Relaxed surfaces of Fe4AlGe (P3m1)

Miller indices refer to the conventional cell with roughly a = 4.1 Å, c = 5.0 Å. A slab's termination, or an adsorbate's site, needn't be the most stable one. Unless it was free, the lattice is the bulk crystal's, which may come from another functional.

A (0001) slab (6 Al, 24 Fe and 6 Ge atoms, net moment 59.4 μB), relaxed in r2SCAN with the first 16 atoms held:
36
Lattice="4.0942 0 0 0 7.0914 0 0 0 29.3574" pbc="T T F"
Fe 0 0 12.142
Fe 2.047 3.546 12.142
Ge 2.047 1.182 13.126
Ge 0 4.728 13.126
Fe 0 2.364 13.687
Fe 2.047 5.909 13.687
Fe 0 0 14.696
Fe 2.047 3.546 14.696
Fe 2.047 1.182 15.62
Fe 0 4.728 15.62
Al 0 2.364 16.183
Al 2.047 5.909 16.183
Fe 0 0 17.215
Fe 2.047 3.546 17.215
Ge 2.047 1.182 18.198
Ge 0 4.728 18.198
Fe 0 7.045 7.345
Ge 2.047 1.293 7.783
Ge 0 4.644 7.951
Fe 0 2.301 8.571
Fe 2.047 6.001 8.589
Fe 2.047 3.557 9.534
Fe 0 7.09 9.73
Fe 2.047 1.205 10.433
Fe 0 4.707 10.486
Al 0 2.353 11.091
Al 2.047 5.921 11.105
Fe 2.047 5.945 18.831
Fe 0 2.327 18.912
Fe 2.047 3.562 19.621
Fe 0 7.049 19.875
Fe 2.047 1.299 20.634
Fe 0 4.536 20.772
Al 2.047 6.016 21.372
Al 0 2.038 21.632
Fe 2.047 3.506 21.993

A (0001) slab (3 Al, 12 Fe and 3 Ge atoms, net moment 29.9 μB), relaxed in r2SCAN with the first 8 atoms held:
18
Lattice="4.0942 0 0 -2.0471 3.5457 0 0 0 28.3741" pbc="T T F"
Fe 0 0 11.159
Ge 2.047 1.182 12.142
Fe 0 2.364 12.704
Fe 0 0 13.713
Fe 2.047 1.182 14.637
Al 0 2.364 15.2
Fe 0 0 16.232
Ge 2.047 1.182 17.215
Ge 2.047 1.182 7.058
Fe 0 2.364 7.587
Fe 0 0 8.635
Fe 2.047 1.182 9.546
Al 0 2.364 10.104
Fe 0 2.364 17.846
Fe 0 0 18.713
Fe 2.047 1.182 19.831
Al 0 2.364 20.404
Fe 0 0 21.073

A (11-20) slab (5 Al, 20 Fe and 5 Ge atoms, net moment 51.1 μB), relaxed in r2SCAN:
30
Lattice="5.0725 0 0 0 7.0914 0 0 0 22.3284" pbc="T T F"
Al 1.296 1.375 6.709
Ge 3.803 5.723 6.729
Fe 3.829 1.084 7.078
Fe 1.27 5.955 7.063
Fe 0.009 3.565 7.253
Fe 2.543 3.567 7.278
Fe 2.526 0.004 8.908
Fe 1.13 2.287 9.038
Fe 0.015 0.004 9.059
Fe 3.934 4.817 9.082
Ge 3.688 2.345 9.195
Al 1.379 4.758 9.213
Al 1.652 1.117 11.164
Fe 4.241 1.138 11.164
Fe 0.055 3.499 11.164
Fe 2.593 3.549 11.164
Fe 0.709 5.945 11.164
Ge 3.291 5.994 11.164
Ge 3.688 2.345 13.133
Al 1.379 4.758 13.115
Fe 3.934 4.817 13.247
Fe 0.015 0.004 13.269
Fe 1.13 2.287 13.29
Fe 2.526 0.004 13.421
Fe 0.009 3.565 15.076
Fe 2.543 3.567 15.051
Fe 3.829 1.084 15.25
Fe 1.27 5.955 15.265
Al 1.296 1.375 15.62
Ge 3.803 5.723 15.599

A (10-12) slab (5 Al, 20 Fe and 5 Ge atoms, net moment 50.6 μB), relaxed in r2SCAN with the first 6 atoms held:
30
Lattice="4.0942 0 0 0 8.7188 0 0 0 22.655" pbc="T T F"
Al 2.047 2.873 11.196
Fe 0 7.256 11.228
Fe 0 4.434 11.347
Fe 2.047 0.085 11.362
Fe 0 1.584 11.425
Ge 2.047 5.968 11.459
Ge 2.047 2.833 6.684
Al 2.047 8.629 6.724
Fe 0 4.022 7.24
Fe 0 1.412 7.262
Fe 2.047 5.835 7.313
Fe 0 7.559 7.593
Fe 2.047 1.558 8.951
Fe 2.047 4.295 9.147
Al 0 5.68 9.147
Fe 2.047 7.357 9.218
Fe 0 2.952 9.4
Ge 0 0.241 9.516
Al 0 8.683 13.185
Fe 2.047 4.42 13.327
Ge 0 3.063 13.421
Fe 0 5.887 13.408
Fe 2.047 1.495 13.458
Fe 2.047 7.365 13.6
Fe 0 1.431 15.246
Fe 2.047 3.016 15.331
Fe 0 7.456 15.382
Fe 0 4.426 15.494
Al 2.047 5.787 15.544
Ge 2.047 0.198 15.774

A (10-10) slab (3 Al, 12 Fe and 3 Ge atoms, net moment 30.6 μB), relaxed in r2SCAN with the first 6 atoms held:
18
Lattice="4.0942 0 0 0 5.0725 0 0 0 23.5952" pbc="T T F"
Fe 2.047 0.955 10.616
Ge 2.047 3.533 10.616
Fe 0 0.031 11.798
Fe 0 2.55 11.798
Al 2.047 1.518 12.979
Fe 2.047 4.095 12.979
Ge 0 4.16 6.899
Fe 0 1.62 7.039
Fe 2.047 2.864 8.107
Fe 2.047 0.365 8.201
Fe 0 4.287 9.344
Al 0 1.72 9.456
Ge 0 3.327 14.102
Fe 0 0.778 14.286
Fe 2.047 4.769 15.371
Fe 2.047 2.242 15.5
Fe 0 3.497 16.496
Al 0 0.956 16.74

A (10-13) slab (7 Al, 28 Fe and 7 Ge atoms, net moment 70.3 μB), relaxed in r2SCAN with the first 16 atoms held:
42
Lattice="4.0942 0 0 2.0471 11.7846 0 0 0 24.4462" pbc="T T F"
Fe 4.094 6.079 10.122
Fe 2.047 7.581 10.524
Fe 4.094 9.045 10.849
Al 2.047 10.354 10.849
Fe 2.047 0.08 11.272
Fe 2.047 2.879 11.649
Ge 4.094 1.57 11.65
Fe 4.094 4.38 12.051
Fe 2.047 5.844 12.376
Al 4.094 7.154 12.375
Fe 2.047 8.665 12.798
Ge 4.094 10.155 13.177
Fe 2.047 11.463 13.175
Fe 2.047 1.18 13.577
Fe 4.094 2.644 13.902
Al 2.047 3.953 13.901
Fe 2.047 0.835 7.1
Ge 2.047 11.235 7.072
Al 4.094 5.003 7.527
Fe 4.094 2.193 7.647
Fe 2.047 3.775 8.064
Fe 2.047 6.385 8.237
Ge 4.094 7.961 8.433
Fe 2.047 9.245 8.552
Fe 4.094 10.771 8.971
Fe 4.094 0.433 9.335
Al 2.047 1.737 9.396
Fe 4.094 3.331 9.752
Ge 2.047 4.825 10.245
Fe 4.094 5.42 14.349
Ge 2.047 6.95 14.584
Fe 4.094 8.296 14.739
Fe 2.047 9.709 15.024
Al 4.094 0.809 15.512
Fe 4.094 11.219 15.606
Fe 2.047 2.354 15.831
Fe 2.047 5.063 16.143
Ge 4.094 3.725 16.385
Fe 4.094 6.556 16.477
Fe 2.047 7.9 16.833
Al 4.094 9.205 17.166
Fe 2.047 10.672 17.161
